Relaxed structures from a DFT study of these cases:
- the etch step (*Si)2SiCl2 + Cl(g) → (*Si)SiCl3 + *Si• (Cl• breaking the Si-Si back bond; once the site has reacted with 1 HCl) on Si(111), with one H on each top Si atom
- the etch step Cl(g) → Cl (on the site's own Si), with the surface's Si-Si (the named bond) parted (the first reaction of Cl• near the Si-Si back bond of (*Si)2SiCl2; once the site has reacted with 1 HCl) on Si(111), with one H on each top Si atom

They can include metastable forms and reference structures, such as a clean host or a free molecule. Learned potentials proposed many of the starting structures, and made any amorphous part.

A slab (Cl3H18Si54), relaxed in r2SCAN+rVV10 with the first 27 atoms held:
75
Lattice="11.531 0 0 -5.7655 9.9861 0 0 0 25" pbc="T T F"
H 1.922 1.11 6
H 5.765 1.11 6
H 9.609 1.11 6
H 0 4.438 6
H 3.844 4.438 6
H 7.687 4.438 6
H -1.922 7.767 6
H 1.922 7.767 6
H 5.766 7.767 6
Si 1.922 1.11 7.496
Si 5.765 1.11 7.496
Si 9.609 1.11 7.496
Si 0 4.438 7.496
Si 3.844 4.438 7.496
Si 7.687 4.438 7.496
Si -1.922 7.767 7.496
Si 1.922 7.767 7.496
Si 5.766 7.767 7.496
Si 0 0 8.28
Si 3.844 0 8.28
Si 7.687 0 8.28
Si -1.922 3.329 8.28
Si 1.922 3.329 8.28
Si 5.766 3.329 8.28
Si -3.844 6.657 8.28
Si 0 6.657 8.28
Si 3.844 6.657 8.28
Si 3.866 0.026 10.639
Si 1.921 3.321 10.648
Si 5.768 3.326 10.629
Si 9.611 3.3 10.621
Si 0.056 6.641 10.643
Si -3.794 6.676 10.57
Si 3.858 6.75 10.64
Si 2.022 9.917 10.633
Si 5.676 9.924 10.625
Si 5.797 5.597 11.287
Si -3.868 8.897 11.331
Si -0.018 2.18 11.426
Si 7.669 2.175 11.398
Si -1.915 5.547 11.361
Si 0.026 8.889 11.408
Si 3.831 2.255 11.512
Si 1.978 5.539 11.505
Si 3.836 8.875 11.754
Si 5.824 5.601 13.589
Si -3.902 8.816 13.639
Si 7.657 2.164 13.738
Si -1.999 5.533 13.675
Si -0.008 8.845 13.749
Si -0.048 2.168 13.773
H 4.531 4.852 13.753
Si 3.778 2.156 13.911
Si 1.844 5.513 13.895
Si 1.836 0.972 14.521
Si -0.15 4.418 14.503
Si 7.63 4.404 14.454
Si -1.979 7.754 14.454
Si 5.745 1.067 14.575
Si 5.846 7.683 14.645
Si 9.558 1.195 14.706
Si 1.764 7.693 14.771
Si 3.826 8.835 15.017
Si 3.261 4.106 15.192
H 7.659 4.464 15.942
H -2.019 7.754 15.947
H 1.784 0.742 15.988
H -0.343 4.481 15.975
H 6.407 7.419 16.003
H 5.823 1.035 16.066
H 9.544 1.747 16.097
H 1.28 7.498 16.172
Cl 4.68 4.971 16.446
Cl 2.058 3.384 16.751
Cl 3.893 8.83 17.158

A slab (Cl3H18Si54, net moment 1 μB), relaxed in r2SCAN+rVV10 with the first 27 atoms held:
75
Lattice="11.531 0 0 -5.7655 9.9861 0 0 0 25" pbc="T T F"
H 1.922 1.11 6
H 5.765 1.11 6
H 9.609 1.11 6
H 0 4.438 6
H 3.844 4.438 6
H 7.687 4.438 6
H -1.922 7.767 6
H 1.922 7.767 6
H 5.766 7.767 6
Si 1.922 1.11 7.496
Si 5.765 1.11 7.496
Si 9.609 1.11 7.496
Si 0 4.438 7.496
Si 3.844 4.438 7.496
Si 7.687 4.438 7.496
Si -1.922 7.767 7.496
Si 1.922 7.767 7.496
Si 5.766 7.767 7.496
Si 0 0 8.28
Si 3.844 0 8.28
Si 7.687 0 8.28
Si -1.922 3.329 8.28
Si 1.922 3.329 8.28
Si 5.766 3.329 8.28
Si -3.844 6.657 8.28
Si 0 6.657 8.28
Si 3.844 6.657 8.28
Si 9.606 3.319 10.611
Si 3.849 6.648 10.629
Si -3.833 6.672 10.6
Si 0.009 6.666 10.603
Si 1.926 9.978 10.626
Si 5.763 9.976 10.624
Si 3.85 0.061 10.683
Si 1.929 3.325 10.651
Si 5.757 3.334 10.655
Si -1.912 5.551 11.328
Si -0.006 2.21 11.393
Si 7.686 2.212 11.4
Si 1.919 5.545 11.409
Si 5.793 5.562 11.4
Si -3.833 8.878 11.395
Si 0 8.872 11.403
Si 3.844 8.862 11.417
Si 3.842 2.295 11.609
Si -1.926 5.523 13.637
Si -0.028 2.171 13.729
Si 7.685 2.18 13.739
Si 1.843 5.501 13.736
Si 5.818 5.524 13.742
Si -3.859 8.78 13.731
Si 0.028 8.779 13.741
Si 3.842 8.826 13.768
Si 3.819 2.088 14.102
H 4.562 4.805 14.127
Si 1.804 0.964 14.55
Si 9.594 1.062 14.514
Si -0.068 4.392 14.471
Si 7.746 4.405 14.47
Si -1.916 7.701 14.492
Si 1.946 7.68 14.539
Si 5.756 7.711 14.536
Si 5.849 0.972 14.558
H -0.251 4.449 15.946
H 7.97 4.476 15.939
H 1.565 0.874 16.016
H 6.068 0.893 16.029
H 9.603 1.093 16.008
H -1.924 7.657 15.987
H 1.918 7.707 16.032
H 5.788 7.737 16.03
Si 3.841 3.103 16.296
Cl 5.507 4.116 16.929
Cl 2.292 4.294 16.918
Cl 3.767 1.47 17.558

A slab (Cl3H18Si54, net moment 1 μB), relaxed in r2SCAN+rVV10 with the first 27 atoms held:
75
Lattice="11.531 0 0 -5.7655 9.9861 0 0 0 25" pbc="T T F"
H 1.922 1.11 6
H 5.765 1.11 6
H 9.609 1.11 6
H 0 4.438 6
H 3.844 4.438 6
H 7.687 4.438 6
H -1.922 7.767 6
H 1.922 7.767 6
H 5.766 7.767 6
Si 1.922 1.11 7.496
Si 5.765 1.11 7.496
Si 9.609 1.11 7.496
Si 0 4.438 7.496
Si 3.844 4.438 7.496
Si 7.687 4.438 7.496
Si -1.922 7.767 7.496
Si 1.922 7.767 7.496
Si 5.766 7.767 7.496
Si 0 0 8.28
Si 3.844 0 8.28
Si 7.687 0 8.28
Si -1.922 3.329 8.28
Si 1.922 3.329 8.28
Si 5.766 3.329 8.28
Si -3.844 6.657 8.28
Si 0 6.657 8.28
Si 3.844 6.657 8.28
Si 3.839 0.001 10.605
Si 7.685 0.002 10.625
Si 11.511 0.008 10.63
Si 5.769 3.339 10.625
Si 9.602 3.327 10.625
Si -3.819 6.689 10.593
Si 1.918 3.333 10.654
Si 0.064 6.621 10.667
Si 3.84 6.649 10.656
Si -0.011 2.224 11.432
Si 3.843 2.22 11.396
Si 7.679 2.22 11.418
Si -1.916 5.56 11.355
Si 5.809 5.577 11.355
Si -3.852 8.898 11.39
Si -0.011 8.867 11.356
Si 3.831 8.873 11.431
Si 1.99 5.499 11.617
Si 3.798 2.13 13.716
Si -2.003 5.585 13.671
Si 5.804 5.601 13.679
Si -3.889 8.897 13.728
Si -0.067 8.887 13.672
Si -0.055 2.236 13.788
Si 7.65 2.221 13.769
Si 3.79 8.871 13.787
H 4.527 4.886 13.967
Si 1.86 5.526 14.123
Si 1.87 1.116 14.532
Si 5.727 1.091 14.499
Si 9.564 1.106 14.542
Si 7.658 4.45 14.5
Si -1.971 7.785 14.478
Si 5.738 7.785 14.517
Si -0.186 4.454 14.56
Si 1.814 7.849 14.56
H 1.919 1.046 16.02
H 5.731 0.993 15.987
H 9.567 1.111 16.037
H -0.502 4.444 16.012
H 7.728 4.512 15.989
H -1.935 7.763 15.973
H 5.832 7.776 16.004
H 1.667 8.124 16.014
Si 3.023 4.836 16.195
Cl 4.772 3.763 16.453
Cl 3.44 6.528 17.295
Cl 1.715 3.755 17.36

A slab (Cl3H18Si54), relaxed in r2SCAN+rVV10 with the first 27 atoms held:
75
Lattice="11.531 0 0 -5.7655 9.9861 0 0 0 25" pbc="T T F"
H 1.922 1.11 6
H 5.765 1.11 6
H 9.609 1.11 6
H 0 4.438 6
H 3.844 4.438 6
H 7.687 4.438 6
H -1.922 7.767 6
H 1.922 7.767 6
H 5.766 7.767 6
Si 1.922 1.11 7.496
Si 5.765 1.11 7.496
Si 9.609 1.11 7.496
Si 0 4.438 7.496
Si 3.844 4.438 7.496
Si 7.687 4.438 7.496
Si -1.922 7.767 7.496
Si 1.922 7.767 7.496
Si 5.766 7.767 7.496
Si 0 0 8.28
Si 3.844 0 8.28
Si 7.687 0 8.28
Si -1.922 3.329 8.28
Si 1.922 3.329 8.28
Si 5.766 3.329 8.28
Si -3.844 6.657 8.28
Si 0 6.657 8.28
Si 3.844 6.657 8.28
Si 3.868 0.033 10.642
Si 7.695 0.097 10.634
Si 1.926 3.312 10.647
Si 5.86 3.267 10.641
Si 9.527 3.252 10.626
Si 0.047 6.645 10.642
Si 3.857 6.645 10.628
Si -3.79 6.665 10.569
Si 5.76 9.979 10.622
Si -1.913 5.513 11.337
Si 5.822 5.545 11.288
Si -0.041 2.226 11.42
Si -3.84 8.877 11.362
Si 0.021 8.896 11.415
Si 3.802 8.887 11.399
Si 3.861 2.273 11.498
Si 1.952 5.518 11.515
Si 7.677 2.22 11.751
Si -1.994 5.508 13.646
Si 5.85 5.562 13.59
Si -3.876 8.799 13.677
Si 3.797 8.859 13.739
Si -0.057 2.184 13.767
H 4.551 4.821 13.757
Si -0.017 8.865 13.758
Si 3.786 2.154 13.886
Si 1.846 5.505 13.915
Si 1.835 0.984 14.499
Si -0.155 4.422 14.521
Si -1.953 7.714 14.46
Si 5.72 7.731 14.456
Si 7.657 4.537 14.644
Si 1.886 7.763 14.577
Si 9.665 1.015 14.707
Si 5.625 1.003 14.77
Si 7.653 2.203 15.015
Si 3.275 4.087 15.191
H 5.784 7.723 15.944
H 1.795 0.786 15.971
H -0.381 4.487 15.989
H 7.701 5.149 16.006
H -1.979 7.684 15.953
H 10.146 0.728 16.095
H 1.899 7.847 16.068
H 5.202 0.698 16.171
Cl 4.737 4.873 16.447
Cl 2.048 3.405 16.75
Cl 7.681 2.273 17.158

A slab (Cl3H18Si54, net moment 1 μB), relaxed in r2SCAN+rVV10 with the first 27 atoms held:
75
Lattice="11.531 0 0 -5.7655 9.9861 0 0 0 25" pbc="T T F"
H 1.922 1.11 6
H 5.765 1.11 6
H 9.609 1.11 6
H 0 4.438 6
H 3.844 4.438 6
H 7.687 4.438 6
H -1.922 7.767 6
H 1.922 7.767 6
H 5.766 7.767 6
Si 1.922 1.11 7.496
Si 5.765 1.11 7.496
Si 9.609 1.11 7.496
Si 0 4.438 7.496
Si 3.844 4.438 7.496
Si 7.687 4.438 7.496
Si -1.922 7.767 7.496
Si 1.922 7.767 7.496
Si 5.766 7.767 7.496
Si 0 0 8.28
Si 3.844 0 8.28
Si 7.687 0 8.28
Si -1.922 3.329 8.28
Si 1.922 3.329 8.28
Si 5.766 3.329 8.28
Si -3.844 6.657 8.28
Si 0 6.657 8.28
Si 3.844 6.657 8.28
Si 3.838 0.002 10.606
Si 7.685 0.002 10.625
Si 11.511 0.008 10.63
Si 5.769 3.339 10.625
Si 9.602 3.327 10.625
Si -3.819 6.689 10.592
Si 1.918 3.334 10.654
Si 0.064 6.621 10.667
Si 3.841 6.649 10.655
Si -0.011 2.224 11.433
Si 3.843 2.22 11.398
Si 7.679 2.22 11.418
Si -1.916 5.56 11.354
Si 5.809 5.577 11.354
Si -3.853 8.897 11.39
Si -0.012 8.867 11.356
Si 3.831 8.873 11.431
Si 1.991 5.5 11.617
Si 3.797 2.13 13.717
Si -2.002 5.585 13.671
Si 5.803 5.598 13.677
Si -3.891 8.894 13.729
Si -0.068 8.888 13.672
Si -0.055 2.235 13.789
Si 7.65 2.221 13.769
Si 3.789 8.872 13.786
H 4.528 4.879 13.96
Si 1.862 5.527 14.123
Si 1.869 1.113 14.532
Si 5.727 1.093 14.5
Si 9.563 1.106 14.542
Si 7.659 4.451 14.499
Si -1.971 7.785 14.478
Si 5.734 7.782 14.517
Si -0.185 4.455 14.561
Si 1.814 7.85 14.56
H 1.918 1.039 16.019
H 5.73 0.995 15.989
H 9.566 1.11 16.037
H -0.5 4.447 16.013
H 7.729 4.513 15.988
H -1.935 7.762 15.973
H 5.825 7.771 16.005
H 1.668 8.127 16.013
Si 3.022 4.833 16.196
Cl 4.781 3.778 16.454
Cl 1.72 3.733 17.349
Cl 3.416 6.523 17.308

A slab (Cl3H18Si54, net moment 1 μB), relaxed in r2SCAN+rVV10 with the first 27 atoms held:
75
Lattice="11.531 0 0 -5.7655 9.9861 0 0 0 25" pbc="T T F"
H 1.922 1.11 6
H 5.765 1.11 6
H 9.609 1.11 6
H 0 4.438 6
H 3.844 4.438 6
H 7.687 4.438 6
H -1.922 7.767 6
H 1.922 7.767 6
H 5.766 7.767 6
Si 1.922 1.11 7.496
Si 5.765 1.11 7.496
Si 9.609 1.11 7.496
Si 0 4.438 7.496
Si 3.844 4.438 7.496
Si 7.687 4.438 7.496
Si -1.922 7.767 7.496
Si 1.922 7.767 7.496
Si 5.766 7.767 7.496
Si 0 0 8.28
Si 3.844 0 8.28
Si 7.687 0 8.28
Si -1.922 3.329 8.28
Si 1.922 3.329 8.28
Si 5.766 3.329 8.28
Si -3.844 6.657 8.28
Si 0 6.657 8.28
Si 3.844 6.657 8.28
Si 9.607 3.307 10.63
Si -0.002 6.648 10.608
Si -3.802 6.668 10.59
Si 3.852 6.655 10.624
Si 1.922 9.981 10.624
Si 5.761 9.982 10.625
Si 3.848 0.075 10.668
Si 1.926 3.321 10.656
Si 5.758 3.333 10.654
Si 5.815 5.575 11.346
Si 0 2.207 11.436
Si 7.678 2.208 11.426
Si -1.913 5.528 11.391
Si 1.923 5.544 11.404
Si -3.827 8.879 11.353
Si -0.013 8.867 11.358
Si 3.841 8.868 11.416
Si 3.84 2.303 11.62
Si -1.948 5.493 13.729
Si 1.816 5.545 13.726
Si 5.814 5.555 13.666
Si -3.849 8.792 13.669
Si -0.021 8.801 13.676
Si -0.011 2.164 13.794
Si 7.658 2.169 13.78
Si 3.828 8.841 13.768
H 4.537 4.828 13.924
Si 3.807 2.174 14.128
Si 9.585 1.069 14.542
Si -0.04 4.393 14.531
Si 7.664 4.396 14.514
Si -1.933 7.71 14.478
Si 1.895 7.734 14.506
Si 5.766 7.735 14.493
Si 1.85 0.943 14.566
Si 5.792 0.965 14.557
H 1.693 0.669 16.018
H 5.975 0.704 16.008
H 9.585 1.069 16.037
H -0.098 4.482 16.017
H 7.684 4.467 16.004
H -1.938 7.75 15.973
H 1.818 7.782 15.995
H 5.856 7.767 15.981
Si 3.765 3.517 16.209
Cl 3.835 5.567 16.458
Cl 2.092 3.02 17.301
Cl 5.351 2.923 17.383

A slab (Cl3H18Si54, net moment 1 μB), relaxed in r2SCAN+rVV10 with the first 27 atoms held:
75
Lattice="11.531 0 0 -5.7655 9.9861 0 0 0 25" pbc="T T F"
H 1.922 1.11 6
H 5.765 1.11 6
H 9.609 1.11 6
H 0 4.438 6
H 3.844 4.438 6
H 7.687 4.438 6
H -1.922 7.767 6
H 1.922 7.767 6
H 5.766 7.767 6
Si 1.922 1.11 7.496
Si 5.765 1.11 7.496
Si 9.609 1.11 7.496
Si 0 4.438 7.496
Si 3.844 4.438 7.496
Si 7.687 4.438 7.496
Si -1.922 7.767 7.496
Si 1.922 7.767 7.496
Si 5.766 7.767 7.496
Si 0 0 8.28
Si 3.844 0 8.28
Si 7.687 0 8.28
Si -1.922 3.329 8.28
Si 1.922 3.329 8.28
Si 5.766 3.329 8.28
Si -3.844 6.657 8.28
Si 0 6.657 8.28
Si 3.844 6.657 8.28
Si 3.836 0.004 10.608
Si 7.683 0.003 10.624
Si 11.511 0.009 10.63
Si 5.768 3.338 10.625
Si 9.603 3.327 10.625
Si -3.816 6.689 10.59
Si 1.917 3.335 10.656
Si 0.066 6.623 10.667
Si 3.842 6.648 10.654
Si 5.813 5.577 11.348
Si -0.01 2.225 11.436
Si 3.842 2.222 11.404
Si 7.679 2.22 11.417
Si -1.913 5.56 11.353
Si -3.855 8.895 11.39
Si -0.013 8.869 11.358
Si 3.831 8.873 11.426
Si 1.992 5.501 11.619
Si 3.789 2.126 13.726
Si -1.998 5.584 13.669
Si 5.8 5.589 13.669
Si -3.901 8.881 13.727
Si -0.072 8.892 13.675
Si -0.054 2.236 13.793
Si 7.65 2.222 13.768
Si 3.787 8.873 13.78
H 4.529 4.856 13.934
Si 1.866 5.532 14.127
Si 1.863 1.097 14.531
Si 5.725 1.097 14.505
Si 9.563 1.106 14.541
Si 7.662 4.452 14.494
Si -1.974 7.784 14.478
Si 5.722 7.769 14.515
Si -0.181 4.458 14.564
Si 1.813 7.855 14.556
H 1.911 1.004 16.017
H 5.729 1.003 15.994
H 9.564 1.106 16.036
H -0.497 4.457 16.017
H 7.735 4.513 15.982
H -1.942 7.76 15.972
H 5.795 7.753 16.004
H 1.679 8.143 16.008
Si 3.01 4.825 16.205
Cl 4.812 3.845 16.456
Cl 1.737 3.643 17.307
Cl 3.315 6.5 17.367

A slab (Cl3H18Si54, net moment 1 μB), relaxed in r2SCAN+rVV10 with the first 27 atoms held:
75
Lattice="11.531 0 0 -5.7655 9.9861 0 0 0 25" pbc="T T F"
H 1.922 1.11 6
H 5.766 1.11 6
H 9.609 1.11 6
H 0 4.438 6
H 3.844 4.438 6
H 7.687 4.438 6
H -1.922 7.767 6
H 1.922 7.767 6
H 5.766 7.767 6
Si 1.922 1.11 7.496
Si 5.766 1.11 7.496
Si 9.609 1.11 7.496
Si 0 4.438 7.496
Si 3.844 4.438 7.496
Si 7.687 4.438 7.496
Si -1.922 7.767 7.496
Si 1.922 7.767 7.496
Si 5.766 7.767 7.496
Si 0 0 8.28
Si 3.844 0 8.28
Si 7.687 0 8.28
Si -1.922 3.329 8.28
Si 1.922 3.329 8.28
Si 5.766 3.329 8.28
Si -3.844 6.658 8.28
Si 0 6.658 8.28
Si 3.844 6.658 8.28
Si 3.858 0.004 10.601
Si 7.683 0.007 10.626
Si 11.52 0.002 10.611
Si 1.923 3.336 10.649
Si 5.761 3.339 10.629
Si 9.598 3.333 10.623
Si -3.829 6.661 10.601
Si 0.055 6.632 10.683
Si 3.843 6.648 10.655
Si -3.835 8.886 11.329
Si -0.011 2.218 11.388
Si 3.841 2.217 11.407
Si 7.676 2.227 11.416
Si -1.917 5.557 11.395
Si 5.789 5.564 11.404
Si -0.002 8.878 11.402
Si 3.837 8.878 11.404
Si 1.986 5.507 11.608
Si -3.862 8.893 13.638
Si -0.057 2.219 13.722
Si 3.768 2.179 13.732
Si -2.01 5.584 13.73
Si 5.779 5.609 13.748
Si -0.069 8.947 13.739
Si 3.809 8.89 13.746
Si 7.644 2.242 13.768
H 4.531 4.887 14.149
Si 1.799 5.585 14.101
Si 1.85 1.084 14.47
Si 9.563 1.118 14.513
Si 5.704 1.172 14.535
Si -0.184 4.407 14.546
Si 7.642 4.456 14.537
Si -1.974 7.805 14.492
Si 5.774 7.838 14.472
Si 1.842 7.9 14.561
H 1.806 0.915 15.948
H 5.959 8 15.939
H 5.713 1.131 16.028
H 9.596 1.116 16.007
H -0.386 4.234 16.01
H 7.681 4.47 16.03
H -2.014 7.82 15.987
H 1.873 8.124 16.034
Si 2.707 5.108 16.289
Cl 3.056 3.182 16.901
Cl 4.374 6.117 16.925
Cl 1.231 5.799 17.558

A slab (Cl3H18Si54, net moment 1 μB), relaxed in r2SCAN+rVV10 with the first 27 atoms held:
75
Lattice="11.531 0 0 -5.7655 9.9861 0 0 0 25" pbc="T T F"
H 1.922 1.11 6
H 5.765 1.11 6
H 9.609 1.11 6
H 0 4.438 6
H 3.844 4.438 6
H 7.687 4.438 6
H -1.922 7.767 6
H 1.922 7.767 6
H 5.766 7.767 6
Si 1.922 1.11 7.496
Si 5.765 1.11 7.496
Si 9.609 1.11 7.496
Si 0 4.438 7.496
Si 3.844 4.438 7.496
Si 7.687 4.438 7.496
Si -1.922 7.767 7.496
Si 1.922 7.767 7.496
Si 5.766 7.767 7.496
Si 0 0 8.28
Si 3.844 0 8.28
Si 7.687 0 8.28
Si -1.922 3.329 8.28
Si 1.922 3.329 8.28
Si 5.766 3.329 8.28
Si -3.844 6.657 8.28
Si 0 6.657 8.28
Si 3.844 6.657 8.28
Si 9.607 3.319 10.611
Si 3.848 6.648 10.629
Si -3.834 6.673 10.599
Si 0.008 6.665 10.604
Si 1.925 9.978 10.625
Si 5.763 9.976 10.625
Si 3.849 0.061 10.683
Si 1.929 3.325 10.651
Si 5.757 3.334 10.654
Si -1.915 5.551 11.328
Si -0.005 2.21 11.395
Si 7.687 2.212 11.397
Si 1.918 5.544 11.411
Si 5.793 5.563 11.398
Si -3.834 8.879 11.396
Si 0 8.872 11.402
Si 3.844 8.862 11.416
Si 3.843 2.295 11.609
Si -1.931 5.523 13.637
Si -0.027 2.171 13.732
Si 7.686 2.179 13.735
Si 1.84 5.501 13.739
Si 5.815 5.524 13.739
Si -3.86 8.782 13.732
Si 0.027 8.777 13.739
Si 3.841 8.826 13.768
Si 3.822 2.088 14.102
H 4.558 4.807 14.119
Si 9.594 1.062 14.514
Si -0.073 4.393 14.471
Si 7.741 4.402 14.47
Si -1.918 7.702 14.492
Si 1.946 7.68 14.54
Si 5.756 7.711 14.536
Si 1.808 0.965 14.554
Si 5.852 0.971 14.554
H -0.262 4.454 15.945
H 7.955 4.468 15.94
H 1.575 0.877 16.022
H 6.079 0.892 16.024
H 9.599 1.093 16.008
H -1.924 7.658 15.987
H 1.916 7.709 16.032
H 5.787 7.735 16.029
Si 3.837 3.103 16.295
Cl 2.254 4.245 16.922
Cl 5.473 4.164 16.928
Cl 3.805 1.466 17.554

A slab (Cl3H18Si54, net moment 1 μB), relaxed in r2SCAN+rVV10 with the first 27 atoms held:
75
Lattice="11.531 0 0 -5.7655 9.9861 0 0 0 25" pbc="T T F"
H 1.922 1.11 6
H 5.765 1.11 6
H 9.609 1.11 6
H 0 4.438 6
H 3.844 4.438 6
H 7.687 4.438 6
H -1.922 7.767 6
H 1.922 7.767 6
H 5.766 7.767 6
Si 1.922 1.11 7.496
Si 5.765 1.11 7.496
Si 9.609 1.11 7.496
Si 0 4.438 7.496
Si 3.844 4.438 7.496
Si 7.687 4.438 7.496
Si -1.922 7.767 7.496
Si 1.922 7.767 7.496
Si 5.766 7.767 7.496
Si 0 0 8.28
Si 3.844 0 8.28
Si 7.687 0 8.28
Si -1.922 3.329 8.28
Si 1.922 3.329 8.28
Si 5.766 3.329 8.28
Si -3.844 6.657 8.28
Si 0 6.657 8.28
Si 3.844 6.657 8.28
Si 9.607 3.307 10.63
Si -0.002 6.65 10.607
Si -3.802 6.666 10.591
Si 3.853 6.655 10.625
Si 1.923 9.982 10.624
Si 5.761 9.981 10.625
Si 3.847 0.074 10.667
Si 1.925 3.322 10.655
Si 5.758 3.333 10.655
Si 5.815 5.573 11.35
Si 0 2.206 11.435
Si 7.678 2.208 11.429
Si -1.91 5.528 11.391
Si 1.923 5.545 11.401
Si -3.828 8.877 11.353
Si -0.013 8.869 11.357
Si 3.841 8.868 11.417
Si 3.839 2.303 11.619
Si -1.939 5.495 13.73
Si 1.819 5.548 13.722
Si 5.822 5.551 13.67
Si -3.851 8.787 13.669
Si -0.022 8.806 13.673
Si -0.011 2.163 13.792
Si 7.658 2.17 13.784
Si 3.828 8.841 13.768
H 4.557 4.809 13.94
Si 3.802 2.173 14.125
Si 9.586 1.068 14.542
Si -0.03 4.391 14.532
Si 7.676 4.398 14.516
Si -1.931 7.712 14.478
Si 1.891 7.737 14.503
Si 5.764 7.732 14.495
Si 1.847 0.939 14.563
Si 5.788 0.968 14.557
H 1.688 0.667 16.016
H 5.963 0.704 16.01
H 9.589 1.068 16.037
H -0.079 4.476 16.019
H 7.702 4.475 16.005
H -1.934 7.756 15.973
H 1.811 7.787 15.992
H 5.853 7.763 15.984
Si 3.769 3.52 16.203
Cl 3.789 5.572 16.451
Cl 2.13 2.983 17.325
Cl 5.394 2.969 17.345

A slab (Cl3H18Si54, net moment 1 μB), relaxed in r2SCAN+rVV10 with the first 27 atoms held:
75
Lattice="11.531 0 0 -5.7655 9.9861 0 0 0 25" pbc="T T F"
H 1.922 1.11 6
H 5.765 1.11 6
H 9.609 1.11 6
H 0 4.438 6
H 3.844 4.438 6
H 7.687 4.438 6
H -1.922 7.767 6
H 1.922 7.767 6
H 5.766 7.767 6
Si 1.922 1.11 7.496
Si 5.765 1.11 7.496
Si 9.609 1.11 7.496
Si 0 4.438 7.496
Si 3.844 4.438 7.496
Si 7.687 4.438 7.496
Si -1.922 7.767 7.496
Si 1.922 7.767 7.496
Si 5.766 7.767 7.496
Si 0 0 8.28
Si 3.844 0 8.28
Si 7.687 0 8.28
Si -1.922 3.329 8.28
Si 1.922 3.329 8.28
Si 5.766 3.329 8.28
Si -3.844 6.657 8.28
Si 0 6.657 8.28
Si 3.844 6.657 8.28
Si 3.856 0.003 10.603
Si 7.682 0.007 10.626
Si 11.521 0.002 10.611
Si 5.761 3.338 10.629
Si 9.599 3.332 10.624
Si -3.828 6.658 10.6
Si 1.922 3.337 10.65
Si 0.055 6.631 10.683
Si 3.843 6.647 10.654
Si -3.836 8.882 11.328
Si -0.011 2.218 11.392
Si 3.84 2.217 11.409
Si 7.675 2.226 11.417
Si -1.916 5.555 11.396
Si 5.79 5.563 11.401
Si -0.003 8.877 11.402
Si 3.838 8.879 11.399
Si 1.987 5.508 11.608
Si -3.867 8.884 13.637
Si -0.056 2.22 13.728
Si 3.765 2.169 13.736
Si -2.009 5.581 13.732
Si 5.775 5.602 13.744
Si -0.072 8.947 13.74
Si 3.809 8.892 13.738
Si 7.645 2.241 13.768
H 4.529 4.869 14.134
Si 1.801 5.59 14.101
Si 1.846 1.073 14.471
Si 9.563 1.117 14.513
Si 5.705 1.172 14.538
Si 7.64 4.456 14.537
Si -1.975 7.802 14.493
Si 5.765 7.831 14.471
Si -0.18 4.41 14.551
Si 1.844 7.906 14.557
H 1.805 0.888 15.946
H 5.938 7.989 15.94
H 5.712 1.132 16.031
H 9.594 1.109 16.007
H -0.377 4.245 16.018
H 7.677 4.47 16.03
H -2.016 7.819 15.987
H 1.886 8.137 16.028
Si 2.693 5.103 16.293
Cl 2.945 3.165 16.914
Cl 4.405 6.033 16.93
Cl 1.243 5.858 17.554
